Relaxed structures: C2/c SrAl4O7(110) on R-3m Ba2NF(01-12)

2 cells of SrAl4O7(110) on 3 of Ba2NF(01-12), with [1-10] along [20-2-1]; the film is strained by +2.1% and −4.6% in the plane and +0.8% along its normal. The learned potential PET-MAD placed the film on the substrate, for up to three pairs of terminations. DFT then relaxed up to 6 Å on each side of the interface, with the rest of the substrate held and the rest of the film rigid, and the same atoms of each slab alone.

The interface (48 Al, 42 Ba, 21 F, 21 N, 84 O and 12 Sr atoms), relaxed in r2SCAN+rVV10:
228
Lattice="3.9768 6.9592 0 -7.9535 6.9592 0 0 0 60.48" pbc="T T F"
Ba -5.963 8.579 7.633
Ba -1.986 8.579 7.633
Ba 1.991 8.579 7.633
N -0.01 0.681 8.915
N -3.987 7.64 8.915
N -0.01 7.64 8.915
F -1.988 3.674 9.255
F 1.989 3.674 9.255
F -1.988 10.634 9.255
Ba -5.965 6.204 10.323
Ba -1.988 6.204 10.323
Ba 1.988 6.204 10.323
Ba -0.005 2.483 10.842
Ba -3.981 9.443 10.842
Ba -0.005 9.443 10.842
F -3.967 4.967 12.11
F 0.01 4.967 12.11
F -3.967 11.926 12.11
N -5.96 8.27 12.33
N -1.983 8.27 12.33
N 1.993 8.27 12.33
Ba 0 0.239 13.832
Ba -3.977 7.198 13.832
Ba 0 7.198 13.832
Ba -1.988 3.454 13.925
Ba -5.965 10.413 13.925
Ba -1.988 10.413 13.925
N 0 2.414 15.504
F -5.965 5.894 15.504
F -1.988 5.894 15.504
F 1.988 5.894 15.504
N -3.977 9.373 15.504
N 0 9.373 15.504
Ba -5.965 8.334 17.083
Ba -1.988 8.334 17.083
Ba 1.988 8.334 17.083
Ba -3.977 4.59 17.176
Ba 0 4.59 17.176
Ba -3.977 11.549 17.176
F 0 0.071 18.755
N -1.988 3.55 18.755
N 1.988 3.55 18.755
F -3.977 7.03 18.755
F 0 7.03 18.755
N -1.988 10.51 18.755
Ba 0 2.511 20.334
Ba -3.977 9.47 20.334
Ba 0 9.47 20.334
Ba -5.965 5.726 20.427
Ba -1.988 5.726 20.427
Ba 1.988 5.726 20.427
N -3.977 4.687 22.006
N 0 4.687 22.006
F -5.965 8.166 22.006
F -1.988 8.166 22.006
F 1.988 8.166 22.006
N -3.977 11.646 22.006
Ba -1.988 3.647 23.585
Ba 1.988 3.647 23.585
Ba -1.988 10.607 23.585
Ba -3.977 6.862 23.678
Ba 0 6.862 23.678
Ba -3.977 13.821 23.678
N -5.944 5.828 25.074
F -0.181 9.249 25.141
N 1.965 5.661 25.208
F 0.098 2.487 25.277
N -1.962 5.849 25.411
F -3.865 9.038 25.434
Ba -3.988 11.598 26.504
Ba -3.795 4.57 26.805
Ba 0.095 4.732 26.84
Ba -5.961 7.672 26.98
Ba -2.089 7.886 27.005
F -5.986 10.135 27.753
N -3.774 6.572 28.377
F -1.815 3.597 28.498
Ba 2.277 7.815 28.552
N -3.726 13.135 28.592
Ba -5.132 11.204 29.833
N 0.832 6.257 29.918
Ba -2.012 5.642 30.247
Ba -5.815 6.003 30.151
F -2.404 10.291 30.321
Al 1.017 6.134 31.72
Al -2.658 9.555 31.856
O 1.576 4.483 32.041
O -2.348 7.875 31.954
O -4.342 9.672 32.216
O -2.909 3.817 32.259
O -6.863 6.968 32.313
O -0.483 5.943 32.654
Sr -0.635 3.536 32.943
O 2.167 7.016 32.969
O -1.747 10.497 33.06
Al -5.353 10.706 33.19
Al -1.417 7.233 33.29
Sr -4.767 7.489 33.309
Al 0.007 10.182 33.467
Al -4.089 13.566 33.47
O -0.16 8.405 33.82
O -4.17 11.813 33.91
O 1.503 2.813 34.157
O -2.663 6.701 34.384
Al 1.4 7.75 34.413
Al -2.561 11.251 34.47
O -1.594 2.196 34.803
O -5.565 5.674 34.871
O -3.704 3.824 35.109
O -7.766 7.255 35.093
Al 1.009 1.777 35.441
Al -2.929 5.346 35.415
O 1.092 6.656 35.73
O -2.894 10.086 35.716
O -1.272 4.802 35.885
O -5.264 8.232 35.942
Al -1.438 3.07 36.295
Al -5.349 6.5 36.365
Al -0.174 5.969 36.701
Al -4.16 9.437 36.711
O 0.24 2.596 36.809
O -3.72 6.005 36.881
Sr 3.077 6.162 37.244
Sr -0.9 9.641 37.244
O -1.169 7.178 37.454
O -5.146 10.658 37.454
O -2.43 2.783 37.661
O -6.407 6.263 37.661
Al 1.169 3.512 38.032
Al -2.807 6.991 38.032
O 0.537 5.12 38.066
O -3.44 8.6 38.066
Al -2.336 2.091 39.245
Al -6.312 5.571 39.245
O 2.274 7.442 39.21
O -1.703 10.922 39.21
O 1.264 2.819 39.614
O -2.713 6.298 39.614
O 0.004 8.862 39.825
O -3.973 12.342 39.825
Sr -0.268 6.399 40.032
Sr -4.244 9.879 40.032
O -1.405 2.979 40.49
O -5.382 6.459 40.49
Al 2.994 6.602 40.557
Al -0.983 10.082 40.557
Al 0.259 2.514 40.976
Al -3.718 5.994 40.976
O 0.158 0.777 41.349
O -3.819 4.256 41.349
O 1.685 5.943 41.485
O -2.291 9.422 41.485
Al -2.186 3.754 41.889
Al -6.163 7.233 41.889
O -1.319 5.241 42.158
O -5.296 8.721 42.158
O 0.523 3.337 42.489
O -3.454 6.816 42.489
Al 1.393 4.822 42.758
Al -2.584 8.302 42.758
O -2.479 2.633 43.163
O -6.456 6.113 43.163
O -0.951 7.799 43.298
O -4.928 11.278 43.298
Al -1.053 6.061 43.672
Al -5.029 9.541 43.672
Al 0.189 8.933 44.09
Al -3.788 12.413 44.09
O 0.612 5.597 44.158
O -3.365 9.076 44.158
Sr -0.529 2.176 44.615
Sr -4.505 5.655 44.615
O 3.179 6.672 44.825
O -0.798 10.152 44.825
O -2.059 5.757 45.033
O -6.036 9.236 45.033
Al 1.541 6.485 45.403
O 0.908 8.093 45.437
Al -2.436 9.965 45.403
O -3.068 11.573 45.437
O -1.331 3.457 46.581
Al -1.965 5.065 46.616
O -5.308 6.936 46.581
Al -5.941 8.544 46.616
O 1.635 5.792 46.985
O -2.342 9.272 46.985
O 0.375 1.397 47.196
O -3.602 4.877 47.196
Sr 0.103 9.373 47.403
Sr -3.873 12.852 47.403
Al -0.598 2.627 47.929
O -1.031 5.948 47.862
Al -4.575 6.106 47.929
O -5.008 9.428 47.862
Al 0.634 5.481 48.346
Al -3.343 8.961 48.346
O 0.544 3.748 48.721
O -3.432 7.228 48.721
O -1.899 1.976 48.872
O -5.876 5.456 48.872
Al -1.803 6.724 49.277
Al -5.78 10.204 49.277
O -0.93 8.236 49.478
O -4.906 11.716 49.478
O 0.885 6.325 49.857
O -3.092 9.805 49.857
Al 1.753 7.803 50.114
Al -2.224 11.283 50.114
O -2.101 5.544 50.509
O -6.077 9.023 50.509
O 3.341 7.31 50.801
O -0.636 10.789 50.801
Al 3.146 5.508 51.072
Al -0.831 8.988 51.072
Al 0.529 1.583 51.495
Al -3.448 5.063 51.495
O 0.932 8.582 51.524
O -3.044 12.062 51.524
O -0.454 2.884 52.068
Sr -0.118 5.44 52.085
O -4.431 6.364 52.068
Sr -4.095 8.919 52.085
O 2.132 4.912 52.277
O -1.845 8.391 52.277
Al -2.1 2.789 52.367
Al -6.077 6.269 52.367
O -2.719 4.258 52.869
O -6.695 7.737 52.869

The strained slab of C2/c SrAl4O7(110) alone (48 Al, 84 O and 12 Sr atoms), relaxed in r2SCAN+rVV10:
144
Lattice="3.9768 6.9592 0 -7.9535 6.9592 0 0 0 34.56" pbc="T T F"
O 1.952 4.27 6.741
O -2.034 7.746 6.736
O -2.894 3.549 7.307
Al 1.313 5.718 7.267
O -6.913 7.141 7.34
Al -2.647 9.206 7.259
Sr -0.651 3.054 7.512
O -0.333 5.62 7.545
Sr -4.667 6.609 7.532
O -4.292 9.122 7.551
Al -1.311 6.929 8.107
O 2.259 6.894 8.092
Al -5.272 10.429 8.116
O -1.7 10.387 8.073
Al 0.061 9.964 8.528
Al -3.929 13.465 8.545
O -0.152 8.165 8.812
O -4.102 11.662 8.801
O 1.333 2.993 9.105
O -2.666 6.455 9.088
Al 1.443 7.683 9.497
Al -2.508 11.168 9.49
O -1.673 2.206 9.75
O -5.641 5.701 9.741
O 0.148 0.299 10.133
O -3.841 3.775 10.112
Al -2.952 5.276 10.324
Al -6.919 8.762 10.33
O 1.123 6.543 10.733
O -2.851 10.033 10.728
O -1.323 4.775 10.881
O -5.289 8.258 10.881
Al -1.403 3.042 11.261
Al -5.38 6.526 11.262
O 0.259 2.575 11.743
Al -0.18 5.894 11.678
O -3.719 6.052 11.742
Al -4.15 9.38 11.677
Sr 3.098 6.109 12.202
Sr -0.879 9.589 12.202
O -1.149 7.126 12.412
O -5.125 10.605 12.412
O -2.41 2.731 12.619
O -6.387 6.21 12.619
Al 1.19 3.459 12.99
O 0.558 5.067 13.024
Al -2.787 6.939 12.99
O -3.419 8.547 13.024
Al -2.315 2.039 14.202
Al -6.292 5.518 14.202
O 2.295 7.39 14.168
O -1.682 10.87 14.168
O 1.284 2.766 14.572
O -2.692 6.246 14.572
O 0.024 8.81 14.782
O -3.952 12.289 14.782
Sr -0.247 6.347 14.99
Sr -4.224 9.826 14.99
O -1.385 2.927 15.448
O -5.361 6.406 15.448
Al 3.014 6.55 15.515
Al -0.962 10.029 15.515
Al 0.279 2.461 15.934
Al -3.697 5.941 15.934
O 0.178 0.724 16.308
O -3.798 4.204 16.308
O 1.706 5.89 16.442
O -2.271 9.37 16.442
Al -2.165 3.701 16.847
Al -6.142 7.181 16.847
O -1.298 5.189 17.116
O -5.275 8.668 17.116
O 0.544 3.284 17.447
O -3.433 6.764 17.447
Al 1.414 4.77 17.716
Al -2.563 8.249 17.716
O -2.458 2.58 18.12
O -6.435 6.06 18.12
O -0.93 7.746 18.255
O -4.907 11.226 18.255
Al -1.032 6.009 18.63
Al -5.009 9.489 18.63
Al 0.21 8.881 19.048
Al -3.767 12.36 19.048
O 0.632 5.544 19.116
O -3.344 9.024 19.116
Sr -0.508 2.123 19.573
Sr -4.485 5.603 19.573
O 3.199 6.62 19.783
O -0.777 10.099 19.783
O -2.039 5.704 19.991
O -6.016 9.184 19.991
Al 1.561 6.433 20.361
O 0.929 8.041 20.395
Al -2.415 9.912 20.361
O -3.048 11.521 20.395
O -1.311 3.404 21.539
O -5.287 6.884 21.539
Al -1.944 5.012 21.574
Al -5.921 8.492 21.574
O 1.656 5.74 21.943
O -2.321 9.219 21.943
O 0.395 1.344 22.154
O -3.581 4.824 22.154
Sr 0.124 9.32 22.361
Sr -3.853 12.8 22.361
O -1.01 5.896 22.82
O -4.987 9.375 22.82
Al -0.577 2.574 22.887
Al -4.554 6.054 22.887
Al 0.654 5.429 23.304
Al -3.322 8.908 23.304
O 0.565 3.696 23.679
O -3.412 7.175 23.679
O -1.879 1.924 23.83
O -5.856 5.403 23.83
Al -1.782 6.672 24.235
Al -5.759 10.152 24.235
O -0.909 8.184 24.436
O -4.886 11.664 24.436
O 0.906 6.272 24.815
O -3.071 9.752 24.815
Al 1.774 7.751 25.071
Al -2.203 11.23 25.071
O -2.08 5.491 25.467
O -6.057 8.971 25.467
O 3.362 7.257 25.759
O -0.615 10.737 25.759
Al -0.81 8.935 26.03
Al -4.787 12.415 26.03
Al 0.549 1.53 26.453
Al -3.427 5.01 26.453
O 0.953 8.53 26.482
O -3.024 12.01 26.482
O -0.433 2.832 27.026
Sr -0.097 5.387 27.043
O -4.41 6.311 27.026
Sr -4.074 8.867 27.043
O 2.152 4.859 27.235
O -1.825 8.339 27.235
Al -2.079 2.737 27.325
Al -6.056 6.216 27.325
O -2.698 4.205 27.827
O -6.675 7.685 27.827
